Relaxed structures: Pnma YScO3(100) on I-42d CuGaSe2(110)

2 cells of YScO3(100) on 2 of CuGaSe2(110), with [010] along [1-10]; the film is strained by +1.9% and +0.3% in the plane and −0.7% along its normal. The learned potential PET-MAD placed the film on the substrate, for up to three pairs of terminations. DFT then relaxed up to 6 Å on each side of the interface, with the rest of the substrate held and the rest of the film rigid, and the same atoms of each slab alone.

The interface (24 Cu, 24 Ga, 84 O, 28 Sc, 48 Se and 28 Y atoms), relaxed in r2SCAN+rVV10:
236
Lattice="4.6083 6.4309 0 -8.9742 6.4309 0 0 0 56" pbc="T T F"
Se -3.401 2.473 6.74
Se -5.584 8.904 6.74
Se -7.938 5.701 7.082
Se -1.146 5.7 7.082
Cu -1.494 3.41 7.686
Ga -5.898 6.819 7.661
Ga 0.893 6.819 7.661
Cu -3.676 9.841 7.686
Cu -6.474 9.459 8.882
Cu 0.317 9.459 8.882
Se 0.098 2.423 9.095
Se -4.485 5.522 9.091
Se 2.306 5.522 9.091
Ga -2.25 6.434 9.08
Ga 4.541 6.435 9.08
Se -2.085 8.853 9.095
Cu -5.586 6.423 11.036
Cu 1.205 6.423 11.036
Se -5.537 8.832 11.026
Se 1.254 8.832 11.026
Ga -1.067 3.226 11.05
Se -7.863 5.647 11.07
Se -1.071 5.647 11.07
Ga -3.25 9.657 11.05
Cu 0 0 13.029
Se 0.021 2.399 13.044
Ga -4.487 3.215 13.029
Ga 2.304 3.215 13.029
Se -4.448 5.639 13.014
Se 2.343 5.639 13.014
Cu -2.183 6.431 13.029
Se -2.161 8.83 13.044
Se -3.356 2.424 15.022
Cu -1.091 3.215 15.007
Se -1.07 5.615 14.992
Ga -5.579 6.431 15.007
Ga 1.213 6.431 15.007
Se -5.539 8.855 15.022
Cu -3.274 9.646 15.007
Se -3.253 12.045 14.992
Ga 0 0 16.985
Se 0.039 2.424 16.969
Cu -4.487 3.215 16.985
Cu 2.304 3.215 16.985
Se -4.466 5.615 17
Se 2.326 5.615 17
Ga -2.183 6.431 16.985
Se -2.144 8.855 16.969
Se -5.557 8.83 18.947
Se 1.234 8.83 18.947
Ga -1.091 3.215 18.963
Se -7.843 5.639 18.978
Se -1.052 5.639 18.978
Cu -5.579 6.431 18.963
Cu 1.213 6.431 18.963
Ga -3.274 9.646 18.963
Cu 0 0 20.941
Ga -4.487 3.215 20.941
Ga 2.304 3.215 20.941
Se -4.448 5.639 20.925
Se 2.343 5.639 20.925
Cu -2.183 6.431 20.941
Se 0.021 2.399 20.956
Se -2.161 8.83 20.956
Se -3.356 2.424 22.934
Cu -1.091 3.215 22.918
Se -1.07 5.615 22.903
Ga -5.579 6.431 22.918
Ga 1.213 6.431 22.918
Se -5.539 8.855 22.934
Cu -3.274 9.646 22.918
Se -3.253 12.045 22.903
Se 0.083 2.426 24.809
Se -4.456 5.596 24.884
Se 2.315 5.619 24.929
Ga -2.177 6.439 24.91
Ga 4.598 6.43 24.901
Se -2.136 8.867 24.883
Cu 0.131 9.633 24.913
Cu -6.639 9.661 24.917
Ga -1.092 3.259 26.735
Cu -5.635 6.4 26.774
Se 1.272 8.775 26.844
Ga -3.296 9.678 26.84
Se -1.104 5.675 26.943
Cu 1.187 6.377 26.908
Se -5.539 8.795 26.867
Se -3.291 12.088 26.933
Se -0.04 2.41 28.679
Ga 2.247 3.166 28.805
Ga -4.3 3.425 28.757
Se -4.615 5.732 28.812
Cu 4.463 6.441 28.879
Cu -2.343 6.497 28.923
Se -2.081 8.95 28.879
Se 2.161 5.587 29.006
O -3.662 2.981 30.466
O -6.137 9.048 30.498
O -1.587 5.881 30.696
O -8.163 6.217 30.655
Y -0.976 8.048 31.382
Y -5.394 11.395 31.416
Sc -2.225 1.875 31.525
O -0.539 3.001 31.544
Sc 0.014 4.941 31.498
Sc -6.731 5.045 31.459
Sc -4.543 8.144 31.532
O -5.113 6.232 31.706
Y 1.148 1.661 31.845
Y -3.332 4.976 31.775
O 0.794 6.937 31.827
O -3.732 10.075 31.789
O 1.756 4.455 32.62
O 3.436 6.848 32.6
O -2.797 7.626 32.599
O -1.057 9.981 32.56
O -2.802 2.878 33.158
O -7.34 5.912 33.249
O -5.629 8.404 33.199
O -0.952 5.233 33.297
O 0.618 2.128 34.041
O -3.826 5.344 34.024
Y 1.295 6.452 33.976
Y -3.138 9.743 33.96
Sc 2.304 3.344 34.331
Sc -4.461 3.369 34.31
Sc -2.169 6.57 34.331
Sc 0.006 0.15 34.359
Y -1.125 3.428 34.606
Y -5.627 6.572 34.56
O -0.436 7.788 34.572
O -4.935 10.978 34.574
O 1.261 4.748 35.435
O 2.921 7.086 35.428
O -3.191 8.01 35.424
O -1.526 10.367 35.395
O -3.282 3.169 36.029
O -1.602 5.51 36.031
O -7.769 6.384 36.029
O -6.089 8.726 36.031
O -0.493 2.933 36.808
Y 3.392 5.014 36.791
O -4.98 6.148 36.808
Y -1.095 8.23 36.791
Sc -2.224 1.743 37.132
Sc -6.711 4.958 37.132
Sc 0.081 4.957 37.132
Sc -4.407 8.172 37.132
Y -3.23 4.903 37.47
O 0.655 6.981 37.456
Y -7.717 8.118 37.47
O -3.833 10.196 37.456
O 1.767 4.403 38.23
O 3.445 6.748 38.232
O -2.72 7.618 38.23
O -1.042 9.964 38.232
O -2.78 2.797 38.869
O -1.101 5.139 38.868
O -7.268 6.013 38.869
O -5.588 8.354 38.868
O 0.596 2.158 39.644
O -3.891 5.374 39.644
Y 1.319 6.508 39.63
Y -3.168 9.723 39.63
Sc 0.021 0.134 39.967
Sc -4.466 3.35 39.967
Sc 2.327 3.35 39.966
Sc -2.16 6.566 39.966
Y -1.156 3.406 40.308
Y -5.643 6.621 40.308
O -0.431 7.756 40.291
O -4.918 10.972 40.291
O 1.27 4.776 41.071
O 2.944 7.121 41.067
O -3.217 7.991 41.071
O -1.543 10.336 41.067
O -3.282 3.169 41.703
O -1.602 5.51 41.704
O -7.769 6.384 41.703
O -6.089 8.726 41.704
O -0.493 2.933 42.482
Y 3.392 5.014 42.465
O -4.98 6.148 42.482
Y -1.095 8.23 42.465
Sc -2.224 1.743 42.806
Sc -6.711 4.958 42.806
Sc 0.081 4.957 42.806
Sc -4.407 8.172 42.806
Y -3.23 4.903 43.144
O 0.655 6.981 43.129
Y -7.717 8.118 43.144
O -3.833 10.196 43.129
O 1.767 4.403 43.904
O 3.445 6.748 43.906
O -2.72 7.618 43.904
O -1.042 9.964 43.906
O -2.793 2.823 44.496
O -1.119 5.153 44.499
O -7.28 6.038 44.496
O -5.606 8.368 44.499
Y 1.315 6.505 45.272
Y -3.172 9.72 45.272
O 0.611 2.146 45.408
O -3.876 5.361 45.408
Sc 0.033 0.1 45.642
Sc -4.454 3.315 45.642
Sc 2.362 3.348 45.644
Sc -2.125 6.563 45.644
Y -1.196 3.44 45.993
Y -5.683 6.655 45.993
O -0.419 7.75 46.005
O -4.907 10.966 46.005
O 1.216 4.763 46.659
O 2.933 7.165 46.656
O -3.271 7.978 46.659
O -1.554 10.381 46.656
O -3.199 3.111 47.319
O -1.528 5.444 47.322
O -7.686 6.327 47.319
O -6.015 8.66 47.322
O -0.638 3.04 48.229
O -5.125 6.256 48.229
Y -0.94 8.12 48.28
Y -5.427 11.335 48.28
Sc -2.136 1.537 48.402
Sc -6.623 4.752 48.402
Sc 0.305 4.941 48.405
Sc -4.182 8.157 48.405
Y 1.087 1.802 48.55
Y -3.4 5.017 48.55
O 0.763 6.903 48.81
O -3.724 10.118 48.81
O 1.799 3.898 49.246
O 3.94 6.885 49.243
O -2.688 7.114 49.246
O -0.547 10.1 49.243

The strained slab of Pnma YScO3(100) alone (84 O, 28 Sc and 28 Y atoms), relaxed in r2SCAN+rVV10:
140
Lattice="4.6083 6.4309 0 -8.9742 6.4309 0 0 0 32" pbc="T T F"
O -3.778 3.036 6.731
O -1.639 6.015 6.727
O -8.266 6.246 6.726
O -6.131 9.23 6.731
O -0.601 3.013 7.157
O -5.088 6.229 7.156
Y -0.929 8.115 7.417
Y -5.417 11.331 7.416
Sc -2.312 1.954 7.567
Sc -0.146 4.973 7.567
Sc -6.798 5.167 7.566
Sc -4.636 8.19 7.566
Y 1.096 1.79 7.699
Y -3.387 5.014 7.697
O 0.802 6.875 7.727
O -3.686 10.089 7.727
O 1.676 4.479 8.644
O 3.358 6.819 8.64
O -2.811 7.688 8.64
O -1.135 10.033 8.643
O -2.783 2.755 9.314
O -1.066 5.157 9.31
O -7.269 5.982 9.308
O -5.547 8.376 9.314
O 0.569 2.176 9.964
O -3.919 5.389 9.963
Y 1.346 6.487 9.972
Y -3.144 9.698 9.972
Sc -0.004 0.178 10.325
Sc -4.492 3.393 10.325
Sc 2.276 3.36 10.323
Sc -2.211 6.574 10.323
O -0.461 7.778 10.538
O -4.946 10.995 10.539
Y -1.166 3.415 10.704
Y -5.652 6.633 10.704
O 1.273 4.773 11.467
O 2.943 7.106 11.466
O -3.216 7.985 11.466
O -1.546 10.32 11.466
O -3.297 3.178 12.063
O -1.617 5.52 12.064
O -7.784 6.393 12.063
O -6.104 8.735 12.064
O -0.507 2.942 12.842
Y 3.377 5.023 12.825
O -4.994 6.157 12.842
Y -1.11 8.239 12.825
Sc -2.239 1.752 13.166
Sc -6.726 4.968 13.166
Sc 0.066 4.966 13.166
Sc -4.421 8.182 13.166
Y -3.244 4.912 13.504
O 0.64 6.99 13.489
Y -7.732 8.127 13.504
O -3.847 10.205 13.489
O 1.752 4.412 14.264
O 3.43 6.758 14.266
O -2.735 7.628 14.264
O -1.057 9.973 14.266
O -2.795 2.806 14.902
O -1.115 5.148 14.901
O -7.282 6.022 14.902
O -5.603 8.363 14.901
O 0.581 2.167 15.677
O -3.906 5.383 15.677
Y 1.304 6.517 15.664
Y -3.183 9.733 15.664
Sc 0.006 0.143 16.001
Sc -4.481 3.359 16.001
Sc 2.313 3.36 16
Sc -2.174 6.575 16
Y -1.171 3.415 16.342
Y -5.658 6.63 16.342
O -0.445 7.765 16.325
O -4.932 10.981 16.325
O 1.255 4.785 17.105
O 2.929 7.13 17.101
O -3.232 8 17.105
O -1.558 10.345 17.101
O -3.297 3.178 17.736
O -1.617 5.52 17.738
O -7.784 6.393 17.736
O -6.104 8.735 17.738
O -0.507 2.942 18.515
Y 3.377 5.023 18.498
O -4.994 6.157 18.515
Y -1.11 8.239 18.498
Sc -2.239 1.752 18.84
Sc -6.726 4.968 18.84
Sc 0.066 4.966 18.84
Sc -4.421 8.182 18.84
Y -3.244 4.912 19.177
O 0.64 6.99 19.163
Y -7.732 8.127 19.177
O -3.847 10.205 19.163
O 1.752 4.412 19.937
O 3.43 6.758 19.939
O -2.735 7.628 19.937
O -1.057 9.973 19.939
O -2.808 2.832 20.53
O -1.134 5.162 20.533
O -7.295 6.048 20.53
O -5.621 8.377 20.533
Y 1.301 6.514 21.306
Y -3.186 9.73 21.306
O 0.597 2.155 21.441
O -3.89 5.371 21.441
Sc 0.019 0.109 21.675
Sc -4.468 3.324 21.675
Sc 2.348 3.357 21.677
Sc -2.139 6.573 21.677
Y -1.211 3.449 22.027
Y -5.698 6.664 22.027
O -0.434 7.76 22.038
O -4.921 10.975 22.038
O 1.201 4.772 22.693
O 2.918 7.175 22.689
O -3.286 7.987 22.693
O -1.569 10.39 22.689
O -3.214 3.12 23.353
O -1.542 5.454 23.356
O -7.701 6.336 23.353
O -6.029 8.669 23.356
O -0.652 3.049 24.263
O -5.14 6.265 24.263
Y -0.954 8.129 24.313
Y -5.441 11.344 24.313
Sc -2.151 1.546 24.436
Sc -6.638 4.761 24.436
Sc 0.29 4.951 24.439
Sc -4.197 8.166 24.439
Y 1.072 1.811 24.584
Y -3.415 5.026 24.584
O 0.748 6.912 24.844
O -3.739 10.127 24.844
O 1.784 3.908 25.279
O 3.925 6.894 25.277
O -2.703 7.123 25.279
O -0.562 10.109 25.277
